Relaxed structures: F-43m ZnS(100) on P63mc GaN(11-20)

2 cells of ZnS(100) on 1 of GaN(11-20), with [001] along [0001]; the film is strained by +2.6% and −3.5% in the plane and +0.7% along its normal. The learned potential PET-MAD placed the film on the substrate, for up to three pairs of terminations. DFT then relaxed up to 6 Å on each side of the interface, with the rest of the substrate held and the rest of the film rigid, and the same atoms of each slab alone.

The interface (24 Ga, 24 N, 14 S and 14 Zn atoms), relaxed in r2SCAN+rVV10:
76
Lattice="5.1828 0 0 0 5.512 0 0 0 50.4" pbc="T T F"
N 3.25 0.934 7.129
N 0.658 4.575 7.13
Ga 5.057 0.725 7.358
Ga 2.465 4.783 7.356
N 0.642 1.835 8.716
Ga 2.592 1.857 8.678
N 3.233 3.675 8.716
Ga 5.181 3.653 8.678
N 3.223 0.927 10.306
Ga 5.177 0.911 10.334
N 0.632 4.583 10.306
Ga 2.586 4.6 10.334
N 0.639 1.837 11.9
Ga 2.591 1.837 11.9
Ga 0 3.675 11.9
N 3.23 3.675 11.9
Ga 0 0.919 13.492
N 3.23 0.919 13.492
N 0.639 4.593 13.492
Ga 2.591 4.593 13.492
N 0.639 1.837 15.083
Ga 2.591 1.837 15.083
Ga 0 3.675 15.083
N 3.23 3.675 15.083
Ga 0 0.919 16.674
N 3.23 0.919 16.674
N 0.639 4.593 16.674
Ga 2.591 4.593 16.674
N 0.639 1.837 18.265
Ga 2.591 1.837 18.265
Ga 0 3.675 18.265
N 3.23 3.675 18.265
Ga 5.181 0.913 19.846
Ga 2.591 4.595 19.85
N 3.23 0.92 19.858
N 0.639 4.592 19.854
N 0.641 1.824 21.437
Ga 2.596 1.847 21.448
N 3.229 3.682 21.422
Ga 5.175 3.659 21.428
Ga 5.174 0.872 22.997
N 0.654 4.562 23.037
N 3.227 0.926 23.061
Ga 2.607 4.601 23.053
Ga 5.105 3.536 24.502
N 0.643 1.757 24.596
Ga 2.541 1.975 24.572
N 3.264 3.692 24.556
Zn 5.103 0.678 26.018
S 0.684 4.214 26.782
S 3.162 1.465 26.861
Zn 4.42 2.994 28.104
Zn 1.944 0.065 28.213
S 0.56 1.51 29.456
S 3.179 4.237 29.583
Zn 4.496 0.147 30.866
Zn 1.843 2.836 30.866
S 3.17 1.493 32.218
S 0.578 4.249 32.218
Zn 1.874 0.115 33.57
Zn 4.465 2.871 33.57
S 0.578 1.493 34.923
S 3.17 4.249 34.923
Zn 4.465 0.115 36.275
Zn 1.874 2.871 36.275
S 3.17 1.493 37.627
S 0.578 4.249 37.627
Zn 1.872 0.116 38.959
Zn 4.463 2.872 38.978
S 0.592 1.489 40.326
S 3.149 4.251 40.327
Zn 4.459 0.118 41.668
Zn 1.869 2.871 41.708
S 3.333 1.638 43.089
S 0.413 4.112 43.083
Zn 1.873 0.119 43.291

The strained slab of F-43m ZnS(100) alone (14 S and 14 Zn atoms), relaxed in r2SCAN+rVV10:
28
Lattice="5.1828 0 0 0 5.512 0 0 0 30.24" pbc="T T F"
Zn 4.463 0.114 6.752
S 3.006 1.635 6.959
S 0.743 4.108 6.956
Zn 4.471 2.867 8.333
Zn 1.876 0.112 8.372
S 0.564 1.485 9.718
S 3.19 4.251 9.716
Zn 4.468 0.111 11.076
Zn 1.878 2.868 11.055
S 3.172 1.489 12.415
S 0.581 4.245 12.415
Zn 1.877 0.111 13.767
Zn 4.468 2.867 13.767
S 0.581 1.489 15.12
S 3.172 4.245 15.12
Zn 4.468 0.111 16.472
Zn 1.877 2.867 16.472
S 3.172 1.489 17.824
S 0.581 4.245 17.824
Zn 1.874 0.112 19.156
Zn 4.466 2.868 19.175
S 0.594 1.486 20.523
S 3.152 4.248 20.524
Zn 4.461 0.114 21.865
Zn 1.872 2.867 21.904
S 3.336 1.635 23.286
S 0.416 4.108 23.28
Zn 1.875 0.116 23.488

The interface (24 Ga, 24 N, 14 S and 14 Zn atoms), relaxed in r2SCAN+rVV10:
76
Lattice="5.1828 0 0 0 5.512 0 0 0 50.4" pbc="T T F"
N 3.25 0.934 6.564
N 0.658 4.575 6.565
Ga 5.057 0.725 6.792
Ga 2.465 4.783 6.79
Ga 2.592 1.857 8.113
Ga 5.181 3.653 8.112
N 0.642 1.835 8.151
N 3.233 3.675 8.151
N 3.223 0.927 9.741
N 0.632 4.583 9.74
Ga 5.177 0.911 9.768
Ga 2.586 4.6 9.768
N 0.639 1.837 11.335
Ga 2.591 1.837 11.335
Ga 0 3.675 11.335
N 3.23 3.675 11.335
Ga 0 0.919 12.926
N 3.23 0.919 12.926
N 0.639 4.593 12.926
Ga 2.591 4.593 12.926
N 0.639 1.837 14.517
Ga 2.591 1.837 14.517
Ga 0 3.675 14.517
N 3.23 3.675 14.517
Ga 0 0.919 16.109
N 3.23 0.919 16.109
N 0.639 4.593 16.109
Ga 2.591 4.593 16.109
N 0.639 1.837 17.7
Ga 2.591 1.837 17.7
Ga 0 3.675 17.7
N 3.23 3.675 17.7
N 3.235 0.905 19.258
Ga 5.182 0.926 19.303
N 0.644 4.602 19.289
Ga 2.596 4.588 19.29
Ga 2.59 1.813 20.838
N 0.638 1.848 20.906
N 3.235 3.644 20.864
Ga 0 3.682 20.863
N 3.251 0.831 22.343
Ga 0.007 0.95 22.546
Ga 2.599 4.523 22.486
N 0.657 4.639 22.467
Ga 2.639 1.712 23.935
Ga 5.085 3.666 23.91
N 3.212 3.485 24.02
N 0.768 1.981 24.11
S 3.912 0.349 25.281
Zn 2.845 4.073 26.015
Zn 0.393 1.537 26.096
S 1.507 5.504 27.425
S 4.176 2.858 27.467
Zn 2.839 1.411 28.733
Zn 0.199 4.252 28.854
S 1.54 2.814 30.112
S 4.094 0.098 30.171
Zn 0.229 1.453 31.493
Zn 2.82 4.21 31.493
S 1.525 0.075 32.846
S 4.116 2.832 32.846
Zn 2.82 1.453 34.198
Zn 0.229 4.21 34.198
S 4.116 0.075 35.55
S 1.525 2.832 35.55
Zn 0.229 1.453 36.903
Zn 2.82 4.21 36.903
S 4.115 2.831 38.239
S 1.524 0.074 38.265
Zn 2.828 1.477 39.602
Zn 0.212 4.188 39.604
S 4.112 0.078 40.942
S 1.524 2.834 40.989
Zn 0.542 1.142 42.236
Zn 2.502 4.532 42.24
S 1.513 0.074 43.851

The strained slab of F-43m ZnS(100) alone (14 S and 14 Zn atoms), relaxed in r2SCAN+rVV10:
28
Lattice="5.1828 0 0 0 5.512 0 0 0 33.6" pbc="T T F"
S 4.116 0.079 7.13
Zn 5.098 1.124 8.756
Zn 3.147 4.533 8.755
S 4.121 2.83 10.009
S 1.53 0.073 10.063
Zn 2.813 1.477 11.398
Zn 0.245 4.183 11.398
S 4.12 0.073 12.735
S 1.529 2.829 12.757
Zn 0.233 1.451 14.095
Zn 2.825 4.207 14.095
S 1.529 0.073 15.447
S 4.12 2.829 15.447
Zn 2.825 1.451 16.799
Zn 0.233 4.207 16.799
S 4.12 0.073 18.152
S 1.529 2.829 18.152
Zn 0.233 1.451 19.504
Zn 2.825 4.207 19.504
S 4.12 2.829 20.84
S 1.528 0.072 20.866
Zn 2.833 1.475 22.203
Zn 0.216 4.186 22.205
S 4.117 0.076 23.543
S 1.528 2.832 23.59
Zn 0.546 1.14 24.838
Zn 2.507 4.53 24.841
S 1.518 0.072 26.452
